Relaxed structures: amorphous SiO2/HfO2 with an oxide layer of 50% Ga and 50% P

Each slab has the added oxide between SiO2 below and HfO2 above. Learned potentials melted, quenched and relaxed it. DFT then relaxed only its middle, for up to 12 steps.

A slab (Ga4Hf24O112P4Si24), relaxed in r2SCAN:
168
Lattice="10.5 0 0 0 10.5 0 0 0 29" pbc="T T F"
O 2.104 0.169 5.128
O 1.002 2.716 5.065
O 2.278 7.878 5.087
O 9.487 4.816 5.183
O 1.642 5.239 5.194
O 3.65 2.209 5.33
O 10.461 9.365 5.39
Si 0.465 4.179 5.607
Si 2.14 1.703 5.68
Si 1.547 9.244 5.669
O 7.857 9.764 5.736
O 6.905 5.936 5.831
O 4.192 6.049 5.772
Si 2.596 6.413 5.792
O 9.032 7.354 5.773
O 5.622 3.816 5.929
Si 8.516 5.862 6.044
O 6.033 1.217 6.102
Si 9.152 8.893 6.202
Si 4.952 2.414 6.278
Si 5.515 5.344 6.445
Si 6.982 0.121 6.804
O 0.287 3.91 7.198
O 2.01 1.713 7.316
O 2.138 6.531 7.347
O 1.738 9.137 7.272
O 8.753 5.523 7.608
O 6.092 9.52 7.634
O 8.085 0.843 7.788
O 4.447 2.524 7.829
O 9.304 9.105 7.837
O 5.449 5.414 8.081
O 3.814 0.083 8.196
Si 2.284 7.912 8.169
Si 9.769 4.477 8.298
Si 3.244 1.565 8.358
O 3.886 8.082 8.418
Si 4.805 9.402 8.605
Si 9.045 10.405 8.733
O 10.218 0.94 9.139
O 9.021 3.327 9.142
O 0.22 5.273 9.337
O 2.959 5.042 9.373
Si 4.58 5.263 9.445
O 1.628 7.455 9.553
O 2.888 1.907 9.888
Si 1.602 5.836 9.89
Si 9.753 2.217 10.068
O 8.511 9.785 10.126
O 5.367 4.087 10.235
O 5.263 9.553 10.192
O 4.724 6.591 10.379
O 0.584 2.808 10.72
O 8.737 1.639 11.197
Si 1.922 2.013 11.202
O 1.577 5.799 11.513
Si 8.553 0.06 11.566
O 1.537 0.482 11.608
Si 5.958 4.039 11.726
Si 5.681 9.524 11.775
O 1.103 8.367 11.933
O 7.503 4.434 12.043
Si 4.796 6.794 11.97
O 7.063 10.291 12.126
O 5.874 7.968 12.258
O 5.557 2.681 12.399
O 2.5 2.841 12.429
Si 1.816 7.049 12.497
O 9.759 10.056 12.526
O 5.335 5.379 12.565
Si 0.889 9.846 12.56
O 3.419 7.276 12.662
O 4.582 10.247 12.766
Ga 5.199 1.423 13.573
Hf 7.454 5.269 13.832
O 9.322 6.011 14.013
O 1.223 6.739 13.977
O 1.677 9.787 13.983
Ga 2.29 2.938 14.229
Ga 3.39 10.155 14.404
O 3.61 1.473 14.512
O 0.722 4.357 14.538
O 6.504 0.923 14.679
O 9.183 1.322 14.701
P 0.216 5.762 14.667
O 7.87 3.772 14.835
O 3.533 4.248 14.756
O 5.753 5.409 15.083
O 1.152 1.886 15.283
O 4.639 9.383 15.6
P 10.297 1.403 15.722
Hf 7.508 2.093 15.742
P 4.731 4.444 15.657
O 5.479 3.108 15.979
O 0.094 6.31 16.099
O 10.413 0.027 16.401
O 5.318 7.266 16.745
O 9.641 2.41 16.782
P 5.087 8.779 16.938
O 4.211 4.787 17.11
O 6.47 9.231 17.538
O 6.911 1.875 17.745
O 3.956 1.504 17.985
O 1.393 4.847 18.017
O 1.413 8.417 17.996
O 4.009 8.954 17.975
Hf 5.161 2.993 18.117
O 6.493 4.824 18.1
Hf 0.258 6.692 18.077
Ga 5.296 6.228 18.235
Hf 0.123 9.972 18.321
O 1.024 1.454 18.371
Hf 0.071 3.31 18.441
O 9.327 8.112 18.488
O 9.41 5.244 18.616
O 8.85 10.46 19.133
Hf 7.519 8.732 19.263
O 3.866 6.578 19.37
Hf 2.728 1.44 19.549
Hf 7.594 1.431 19.59
O 8.939 2.995 19.582
O 3.779 3.414 19.616
Hf 7.759 4.782 19.588
Hf 2.568 4.998 19.648
Hf 2.795 8.588 19.584
O 6.749 6.836 19.724
O 6.388 3.144 20.023
O 1.242 6.686 19.994
O 1.163 10.049 20.043
O 1.224 3.329 20.112
O 3.632 10.274 20.088
O 6.49 10.267 20.085
O 2.375 1.488 21.697
O 7.622 1.484 21.685
O 2.378 4.985 21.704
O 7.625 4.991 21.688
O 2.375 8.481 21.697
O 7.623 8.482 21.692
O 5.095 1.476 21.885
O 10.35 1.486 21.887
O 5.1 4.979 21.894
O 10.351 4.983 21.891
O 5.099 8.477 21.891
O 10.35 8.484 21.885
Hf 0.968 3.234 22.186
Hf 6.211 3.228 22.169
Hf 0.969 6.734 22.182
Hf 6.217 6.729 22.179
Hf 0.966 10.233 22.177
Hf 6.213 10.229 22.174
Hf 3.631 1.476 23.282
Hf 8.878 1.483 23.271
Hf 3.634 4.976 23.287
Hf 8.878 4.983 23.274
Hf 3.631 8.475 23.282
Hf 8.881 8.483 23.274
O 7.586 3.235 23.637
O 2.339 10.233 23.648
O 7.587 10.239 23.643
O 2.339 3.228 23.66
O 4.782 3.223 23.704
O 10.026 3.232 23.706
O 2.339 6.735 23.659
O 4.782 6.725 23.709
O 7.588 6.734 23.653
O 10.028 6.735 23.7
O 4.782 10.225 23.707
O 10.028 10.233 23.7

A slab (Ga4Hf24O112P4Si24), relaxed in r2SCAN:
168
Lattice="10.5 0 0 0 10.5 0 0 0 30" pbc="T T F"
O 3.56 4.599 5.45
O 1.228 3.155 5.653
O 6.222 5.467 5.705
O 5.62 2.829 5.777
O 1.014 5.761 5.803
O 0.452 0.403 6.048
Si 5.069 4.354 6.097
Si 2.032 4.522 6.102
O 8.871 6.285 6.118
O 6.392 0.08 6.161
O 6.923 8.059 6.226
O 0.21 8.219 6.308
Si 7.275 6.494 6.46
Si 0.953 1.858 6.614
Si 10.4 6.647 6.605
Si 6.131 1.59 6.729
Si 7.186 9.444 7.04
Si 10.399 9.663 6.981
O 2.431 1.623 7.224
O 8.786 9.761 7.151
O 7.603 1.926 7.288
O 10.278 2.245 7.668
O 4.848 4.446 7.704
O 2.263 4.556 7.714
O 5.017 1.381 7.882
O 8.531 4.134 8.044
O 7.056 6.276 8.051
Si 8.781 2.547 8.176
O 0.083 6.417 8.215
Si 3.51 1.493 8.416
O 0.661 9.747 8.426
O 6.623 9.384 8.576
Si 3.548 4.322 8.673
Si 7.683 5.137 8.982
O 3.064 0.186 9.225
O 3.448 2.837 9.32
O 8.623 2.088 9.694
Si 10.331 5.941 9.702
Si 1.464 10.425 9.698
O 3.63 5.397 9.853
O 8.754 5.848 9.967
O 6.667 4.485 10.062
Si 7.234 9.257 10.092
O 0.577 4.608 10.234
O 0.988 1.333 10.384
O 8.792 8.748 10.415
O 0.439 7.114 10.587
O 5.998 8.386 10.658
O 7.168 0.187 10.806
O 0.974 9.463 10.922
Si 8.03 1.507 11.082
Si 10.241 8.431 11.166
Si 3.822 5.365 11.463
O 6.959 2.502 11.738
Si 6.51 4.055 11.652
Si 0.886 4.553 11.838
Si 0.44 1.524 11.934
O 4.905 4.253 11.922
O 4.314 6.834 11.902
O 9.338 1.185 11.984
O 2.388 5.065 12.144
Si 5.317 8.07 12.06
O 0.671 3.063 12.335
O 10.303 5.445 12.651
O 7.359 4.814 12.773
O 10.098 8.111 12.766
O 4.547 9.296 12.859
O 6.602 7.747 12.972
O 1.207 0.709 13.081
Si 10.11 6.714 13.609
O 2.868 7.803 14.012
Si 3.854 9.104 14.311
O 8.772 6.667 14.504
Ga 7.505 4.7 14.584
O 0.885 6.539 14.669
O 8.142 9.494 14.68
Ga 1.416 0.638 14.843
Hf 7.083 7.732 14.766
O 3.22 5.467 14.912
P 2.374 6.716 15.003
O 6.202 6.005 15.129
O 3.001 10.227 15.054
O 8.38 1.371 15.432
O 4.991 8.589 15.448
O 6.178 3.48 15.52
O 10.389 10.33 15.563
P 8.854 10.45 15.628
O 8.707 4.158 15.826
Ga 4.847 4.775 15.817
O 1.618 2.013 16.148
O 2.427 7.34 16.406
Ga 7.7 2.799 16.46
O 3.766 3.337 16.592
O 8.396 9.951 17.041
P 2.408 2.926 17.078
O 4.774 6.024 17.248
Hf 4.125 8.097 17.321
O 1.585 4.16 17.541
O 7.678 2.06 18.18
O 2.64 2.054 18.431
O 3.125 9.545 18.468
O 7.57 6.081 18.648
O 5.673 8.069 18.643
O 0.011 9.444 18.678
Hf 8.691 0.223 18.826
O 10.365 1.49 18.802
O 10.148 6.436 18.867
O 3.158 7.034 18.871
Hf 1.539 0.185 19.05
Hf 1.806 5.547 19.068
Hf 5.396 5.77 19.113
P 8.817 5.799 19.436
O 6.724 0.164 19.51
O 3.609 4.639 19.526
O 6.142 4.021 19.563
O 9.084 4.318 19.713
Hf 6.686 2.226 20.019
Hf 10.272 2.778 20.323
Hf 3.172 2.884 20.339
Hf 10.342 8.185 20.287
O 8.569 9.186 20.296
O 1.33 4.068 20.351
Hf 3.293 8.35 20.414
Hf 6.438 8.852 20.357
O 1.536 9.41 20.642
O 4.819 1.817 20.719
O 1.551 1.536 20.751
O 8.556 1.653 20.765
O 8.709 6.605 20.77
O 1.471 6.819 20.756
O 5.028 6.862 20.809
O 4.748 9.559 20.921
O 3.217 2.736 22.438
O 6.72 2.74 22.436
O 10.211 2.743 22.44
O 3.233 7.985 22.431
O 6.727 7.989 22.431
O 10.219 7.99 22.438
O 3.222 0.21 22.627
O 6.726 0.213 22.626
O 10.224 0.212 22.63
O 3.226 5.458 22.631
O 6.726 5.46 22.634
O 10.225 5.464 22.641
Hf 1.473 1.326 22.921
Hf 4.974 1.327 22.916
Hf 8.474 1.332 22.919
Hf 1.478 6.574 22.921
Hf 4.977 6.576 22.918
Hf 8.474 6.58 22.924
Hf 3.223 3.99 24.024
Hf 6.722 3.99 24.024
Hf 10.221 3.991 24.028
Hf 3.228 9.238 24.016
Hf 6.727 9.241 24.016
Hf 10.225 9.243 24.021
O 1.467 2.694 24.394
O 4.972 2.696 24.391
O 8.467 2.698 24.396
O 4.971 5.139 24.449
O 1.482 7.944 24.388
O 4.981 7.947 24.389
O 8.471 7.949 24.396
O 1.475 10.385 24.447
O 4.975 10.389 24.441
O 8.477 10.392 24.444
O 1.477 5.136 24.453
O 8.472 5.141 24.453

A slab (Ga4Hf24O112P4Si24), relaxed in r2SCAN:
168
Lattice="10.5 0 0 0 10.5 0 0 0 29" pbc="T T F"
O 8.038 7.598 5.052
O 1.297 8.131 5.138
O 9.515 9.741 5.075
O 1.598 0.231 5.302
O 1.614 5.299 5.255
O 8.597 4.931 5.438
O 6.602 9.758 5.531
O 2.584 2.646 5.551
Si 0.568 9.525 5.635
Si 8.099 9.102 5.682
O 4.185 0.449 6.013
O 0.085 3.268 6.05
Si 8.619 6.443 6.016
Si 1.216 6.733 5.978
Si 2.69 1.112 6.134
Si 1.607 3.85 6.059
O 10.165 6.702 6.418
Si 9.147 3.828 6.513
O 7.977 2.748 6.679
Si 5.559 10.349 6.671
O 2.138 6.81 7.313
O 8.351 9.051 7.294
O 0.426 9.484 7.261
O 6.371 1.012 7.418
O 7.773 6.522 7.389
O 2.039 4.202 7.578
O 2.243 1.185 7.704
O 9.152 0.88 7.879
Si 7.746 1.691 7.875
O 5.19 9.317 7.902
O 9.245 4.48 8.021
Si 9.56 9.828 8.049
Si 2.451 5.575 8.326
O 6.657 4.666 8.648
Si 8.066 5.465 8.569
O 4.051 5.562 8.571
Si 2.517 1.124 9.27
Si 4.753 9.65 9.38
O 4.012 0.554 9.484
Si 5.256 5.042 9.462
O 7.452 1.676 9.593
O 9.725 9.539 9.662
O 1.764 5.458 9.758
O 3.871 8.373 9.8
O 1.578 0.003 9.94
O 2.336 2.524 9.884
O 8.489 6.194 9.976
O 4.97 3.591 10.054
O 6.112 9.875 10.222
O 5.184 6.201 10.679
Si 6.698 0.783 10.763
Ga 1.956 3.97 10.827
Si 0.292 10.123 10.784
Si 4.069 7.358 11.018
O 0.175 3.657 11.193
Si 8.872 6.561 11.516
O 10.193 0.956 11.55
O 5.57 1.631 11.572
Si 4.853 3.131 11.593
O 2.623 6.902 11.575
O 10.45 6.559 11.825
O 8.346 8.12 11.876
O 0.788 8.98 11.856
O 7.641 0.044 11.989
Si 10.09 2.499 12.08
O 3.388 3.603 12.078
O 4.574 8.325 12.213
Si 1.233 7.453 12.265
O 5.99 3.978 12.451
O 8.089 5.525 12.474
O 8.557 2.909 12.597
P 7.919 9.268 12.836
Si 7.508 4.112 12.963
O 0.608 2.597 13.43
O 6.649 8.724 13.554
Si 5.032 8.767 13.657
O 1.653 7.202 13.826
O 8.883 9.573 13.942
O 4.534 10.298 14.021
O 4.894 2.229 14.295
Ga 3.211 6.561 14.407
O 7.138 4.098 14.619
O 6.744 0.555 14.814
O 4.492 7.794 14.798
P 5.258 0.87 14.898
O 9.62 1.316 14.86
P 0.179 2.391 14.879
O 9.203 6.556 14.892
O 3.84 5.028 14.98
Ga 5.173 3.864 15.07
O 10.066 3.7 15.47
O 1.358 1.996 15.755
Hf 8.474 0.028 15.921
Ga 8.303 3.627 15.994
P 9.55 7.406 16.033
O 0.362 8.252 16.045
O 4.783 0.852 16.351
O 8.485 8.509 16.419
O 7.876 1.971 16.677
O 5.475 3.608 16.947
O 10.125 0.201 17.365
O 9.787 6.492 17.356
O 6.901 10.3 17.485
O 7.881 4.391 17.594
Hf 0.981 1.668 17.73
Hf 6.197 1.678 17.776
O 2.12 3.613 17.781
O 4.776 6.937 17.798
O 7.252 6.871 17.825
O 2.154 10.44 17.792
O 1.861 6.904 17.911
Hf 0.772 8.878 17.933
Hf 6.012 5.297 18.083
Hf 6.194 8.538 18.105
Hf 0.725 5.133 18.214
O 10.187 3.093 18.368
O 4.443 1.712 19.015
O 9.916 8.471 19.233
O 4.537 8.981 19.176
Hf 3.328 6.998 19.255
Hf 8.645 7.015 19.337
Hf 3.307 0.006 19.412
Hf 3.298 3.421 19.365
Hf 8.533 3.616 19.366
O 4.476 5.03 19.385
O 7.15 2.12 19.524
O 9.809 5.311 19.63
O 1.914 1.725 19.731
O 1.99 5.208 19.811
O 7.151 5.194 19.821
O 7.14 8.468 19.795
O 2.07 8.735 19.752
O 3.113 3.478 21.448
O 3.116 6.978 21.445
O 3.115 10.478 21.446
O 8.365 3.478 21.452
O 8.367 6.977 21.451
O 8.366 10.478 21.45
O 0.586 3.479 21.643
O 5.836 3.476 21.642
O 0.587 6.978 21.642
O 5.84 6.977 21.642
O 0.587 10.478 21.639
O 5.838 10.478 21.643
Hf 1.702 1.729 21.93
Hf 6.953 1.728 21.935
Hf 1.701 5.229 21.929
Hf 6.952 5.226 21.933
Hf 1.703 8.728 21.927
Hf 6.954 8.727 21.932
Hf 4.365 3.475 23.033
Hf 9.616 3.477 23.036
Hf 4.366 6.976 23.029
Hf 9.617 6.978 23.035
Hf 4.366 10.476 23.032
Hf 9.618 10.476 23.034
O 3.07 1.729 23.404
O 8.322 1.73 23.41
O 3.069 5.232 23.403
O 8.32 5.229 23.409
O 3.071 8.731 23.402
O 8.321 8.73 23.408
O 0.264 1.726 23.456
O 5.512 1.727 23.459
O 0.263 5.228 23.457
O 5.511 5.225 23.455
O 0.264 8.728 23.455
O 5.513 8.726 23.455

A slab (Ga4Hf24O112P4Si24), relaxed in r2SCAN:
168
Lattice="10.5 0 0 0 10.5 0 0 0 30" pbc="T T F"
O 6.117 7.909 5.515
O 3.55 8.438 5.453
O 0.806 8.001 5.647
O 8.722 7.001 5.686
O 2.307 5.9 5.894
O 5.354 0.035 6.112
Si 2.321 7.546 6.075
Si 4.986 8.916 6.14
O 6.654 5.325 6.155
Si 7.18 6.887 6.245
O 6.625 2.439 6.517
Si 10.06 7.42 6.552
Si 6.469 0.862 7.037
O 7.717 10.283 6.981
O 0.992 3.598 7.088
Si 6.401 3.985 7.098
Si 1.484 5.181 7.143
O 0.138 6.085 7.312
O 9.618 8.591 7.603
O 4.889 4.062 7.667
O 7.299 7.582 7.731
O 2.421 7.739 7.69
O 4.834 8.659 7.746
Si 8.091 9.01 7.968
O 7.447 4.266 8.297
Si 1.266 2.675 8.423
O 2.571 5.163 8.368
O 0.709 1.144 8.536
Si 3.432 8.661 8.54
O 2.777 10.134 8.533
O 2.889 2.609 8.614
O 6.251 1.048 8.662
Si 3.678 4.028 8.734
O 7.972 9.628 9.434
Si 1.6 0.211 9.534
O 0.766 3.603 9.629
Si 6.706 0.038 9.898
Si 7.732 4.362 9.871
O 3.606 8.104 10.074
O 0.626 9.612 10.195
O 4.012 4.387 10.268
O 8.2 5.856 10.251
O 8.848 3.316 10.375
O 5.72 9.362 10.445
O 2.175 1.19 10.726
O 6.442 4.071 10.767
Si 10.319 3.713 10.901
O 7.124 1.005 11.1
O 5.36 6.526 11.145
Si 4.892 8.103 11.088
Si 5.178 4.916 11.232
O 9.49 7.754 11.224
O 10.402 5.216 11.482
Si 9.127 6.235 11.528
Si 10.309 9.116 11.518
O 0.344 2.644 11.983
O 9.206 10.193 12.035
Si 1.813 2.01 12.067
Si 7.96 0.629 12.448
O 2.748 3.338 12.561
O 4.161 0.445 12.674
O 4.9 8.484 12.687
O 0.86 8.789 12.664
O 4.943 4.343 12.774
O 8.398 5.907 12.947
O 8.449 1.947 13.174
O 1.917 1.075 13.336
Si 5.253 9.944 13.32
O 6.836 10.284 13.344
P 3.822 3.701 13.631
Si 3.342 0.834 14.139
O 4.188 2.347 14.35
Ga 0.324 8.482 14.341
Si 8.828 5.829 14.54
O 3.509 4.65 14.732
Ga 8.92 2.589 14.773
O 9.674 4.356 14.825
O 9.718 7.133 14.821
O 4.682 10.396 14.868
O 0.012 10.19 14.999
O 1.956 8.071 15.078
O 0.144 2.074 15.517
O 7.54 5.637 15.46
O 2.389 0.672 15.558
O 7.441 2.253 15.741
P 0.831 0.676 15.823
O 1.49 5.686 15.901
Hf 5.949 1.175 16.231
Ga 0.459 4.087 16.286
P 1.929 7.136 16.266
O 3.363 6.916 16.761
Hf 3.368 4.86 16.913
O 2.074 3.393 16.984
O 6.376 7.618 17.035
O 6.709 10.04 16.952
Ga 6.817 5.869 17.087
O 0.732 0.34 17.287
O 0.972 7.625 17.347
O 5.327 4.753 17.36
O 5.207 2.132 17.677
O 10.248 4.194 17.921
P 6.565 8.843 17.924
O 7.491 5.157 18.684
O 7.888 8.73 18.684
O 7.69 2.078 18.839
O 2.45 5.338 18.843
O 5.392 9.049 18.838
Hf 6.306 3.442 18.858
O 2.525 1.838 19.025
O 2.626 8.929 19.138
Hf 1.392 0.136 19.221
Hf 1.042 3.401 19.228
Hf 1.168 7.413 19.366
O 0.027 1.57 19.647
O 9.892 6.766 19.924
O 0.115 9.156 19.865
O 4.757 3.653 20.154
Hf 8.587 5.348 20.45
Hf 8.745 1.985 20.47
O 9.965 3.849 20.503
O 4.722 7.011 20.505
Hf 8.731 8.722 20.498
Hf 4.126 8.961 20.481
Hf 3.732 1.847 20.616
Hf 3.62 5.417 20.576
O 4.917 0.311 20.673
O 8.039 0.083 20.948
O 7.396 3.618 20.928
O 2.332 0.208 21.043
O 2.274 3.638 20.992
O 2.155 6.923 21.015
O 7.612 7.108 21.053
O 3.477 1.87 22.648
O 8.726 1.868 22.647
O 3.478 5.359 22.647
O 8.726 5.365 22.646
O 3.48 8.86 22.642
O 8.732 8.862 22.646
O 0.947 1.863 22.837
O 6.197 1.865 22.841
O 0.948 5.362 22.838
O 6.198 5.362 22.843
O 0.952 8.863 22.845
O 6.203 8.861 22.835
Hf 2.064 0.114 23.127
Hf 7.315 0.115 23.123
Hf 2.067 3.614 23.129
Hf 7.316 3.614 23.129
Hf 2.067 7.112 23.125
Hf 7.318 7.112 23.128
Hf 4.729 1.863 24.233
Hf 9.978 1.863 24.232
Hf 4.729 5.361 24.234
Hf 9.98 5.362 24.232
Hf 4.732 8.86 24.227
Hf 9.979 8.862 24.234
O 3.432 0.115 24.598
O 5.874 0.11 24.648
O 8.68 0.117 24.599
O 3.433 3.62 24.607
O 8.684 3.62 24.605
O 3.436 7.113 24.597
O 8.686 7.115 24.604
O 0.623 0.114 24.656
O 0.627 3.61 24.655
O 5.877 3.61 24.659
O 0.629 7.11 24.654
O 5.879 7.114 24.655

A slab (Ga4Hf24O112P4Si24), relaxed in r2SCAN:
168
Lattice="10.5 0 0 0 10.5 0 0 0 30" pbc="T T F"
O 10.174 3.996 5.497
O 0.719 6.55 5.565
O 10.313 9.225 5.658
O 7.575 3.194 5.799
O 9.475 1.37 5.889
O 2.319 4.42 5.876
O 6.128 1.006 5.975
Si 0.816 5 6.13
Si 9.132 2.937 6.206
O 4.923 3.544 6.15
Si 0.765 8.012 6.269
O 2.261 8.677 6.329
O 4.152 6.164 6.418
Si 10.264 0.127 6.542
Si 6.217 2.586 6.476
Si 3.755 4.588 6.649
O 5.412 8.695 6.552
O 3.888 0.28 6.729
O 1.303 0.606 6.758
Si 5.433 10.312 6.87
Si 2.505 10.096 7.131
Si 4.936 7.294 7.295
O 0.504 5.069 7.728
O 6.242 6.45 7.742
O 9.269 3.171 7.81
O 0.287 7.834 7.813
O 9.679 10.195 8.005
O 6.409 2.52 8.102
O 3.454 4.271 8.212
O 8.171 8.088 8.163
O 6.099 10.469 8.352
Si 9.75 4.507 8.595
O 4.032 7.667 8.599
Si 9.619 8.668 8.563
O 8.523 5.543 8.721
Si 7.463 6.754 8.735
O 2.544 9.824 8.723
Si 6.594 1.3 9.163
O 8.114 1.128 9.613
Si 3.364 8.723 9.643
Si 2.664 4.58 9.653
O 1.624 5.853 9.811
O 10.104 8.021 10.028
O 9.962 4.045 10.119
O 1.862 3.275 10.3
O 7.211 7.323 10.262
O 5.735 1.716 10.483
O 3.971 4.903 10.529
Si 0.968 7.183 10.541
O 2.187 8.2 10.572
O 4.532 8.981 10.738
Si 0.384 3.068 11.024
Si 8.74 0.873 11.086
O 10.239 1.544 11.06
O 8.601 9.745 11.302
Si 7.843 8.239 11.509
O 6.196 4.09 11.703
Si 6.317 2.452 11.812
Si 4.846 5.033 11.848
O 7.785 1.804 12.082
O 0.684 6.821 12.067
Si 5 8.263 12.149
O 5 6.595 12.165
O 6.542 8.7 12.342
O 8.657 7.156 12.387
O 0.319 3.606 12.546
O 3.982 4.232 13.021
O 5.318 2.09 13.069
Si 10.06 7.045 13.212
O 4.146 8.834 13.359
O 2.858 1.992 13.55
P 4.09 2.834 13.705
Si 0.053 4.117 14.059
O 10.313 5.712 14.116
O 10.132 8.347 14.1
O 0.231 0.526 14.583
O 9.057 3.605 14.639
O 1.1 3.458 15.071
Ga 4.326 9.208 15.086
O 4.385 3.089 15.164
Hf 1.645 1.522 15.286
Ga 9.895 9.593 15.346
O 3.04 0.03 15.601
O 7.731 5.529 15.567
O 6.117 9.404 15.616
P 8.443 4.192 15.933
O 8.37 0.083 16.02
O 3.379 8.058 16.158
O 7.351 3.224 16.35
O 8.141 8.319 16.578
P 7.276 9.646 16.564
O 0.331 8.612 16.758
O 5.326 1.082 16.886
Hf 5.435 2.989 16.914
Ga 7.399 6.704 16.878
O 9.521 4.476 16.982
Hf 2.275 9.302 17.058
O 1.07 0.821 17.211
O 4.803 4.886 17.199
O 5.732 7.144 17.457
O 6.86 9.924 18.044
P 4.951 6.026 18.171
O 3.681 2.38 18.437
O 8.442 6.49 18.417
Hf 10.091 7.863 18.512
O 3.63 9.875 18.517
O 8.919 2.535 18.601
O 3.551 6.483 18.553
Hf 5.086 0.822 18.81
Hf 10.358 1.149 18.786
O 9.439 9.764 18.805
O 6.152 2.761 18.865
Ga 9.927 4.372 18.863
O 1.45 8.412 19.137
O 0.807 3.14 19.187
O 0.498 5.974 19.213
O 5.79 5.6 19.408
Hf 2.554 2.618 20.009
O 1.314 0.783 20.099
Hf 7.652 2.52 20.116
Hf 2.348 6.301 20.11
Hf 7.789 9.681 20.097
Hf 7.464 6.463 20.218
O 6.534 8.156 20.241
Hf 2.603 9.708 20.226
O 6.519 0.732 20.291
O 8.669 4.479 20.43
O 3.169 4.508 20.549
O 3.801 0.935 20.645
O 9.079 7.889 20.572
O 9.014 0.987 20.655
O 3.438 7.914 20.754
O 2.473 2.717 22.281
O 7.723 2.719 22.285
O 2.464 6.203 22.284
O 7.714 6.203 22.285
O 2.471 9.707 22.282
O 7.723 9.706 22.284
O 4.998 2.712 22.478
O 10.247 2.708 22.475
O 4.99 6.211 22.485
O 10.241 6.205 22.48
O 4.993 9.708 22.479
O 10.247 9.703 22.472
Hf 3.883 0.961 22.767
Hf 9.134 0.955 22.765
Hf 3.877 4.459 22.77
Hf 9.124 4.455 22.771
Hf 3.877 7.958 22.771
Hf 9.129 7.954 22.768
Hf 1.214 2.708 23.863
Hf 6.465 2.711 23.868
Hf 1.21 6.203 23.867
Hf 6.461 6.208 23.871
Hf 1.213 9.703 23.863
Hf 6.463 9.708 23.865
O 2.505 0.96 24.232
O 7.757 0.96 24.232
O 2.501 4.457 24.241
O 7.751 4.459 24.246
O 2.501 7.956 24.238
O 7.753 7.956 24.236
O 0.066 0.954 24.29
O 5.317 0.959 24.293
O 0.059 4.455 24.297
O 5.31 4.459 24.299
O 0.062 7.956 24.296
O 5.312 7.963 24.301
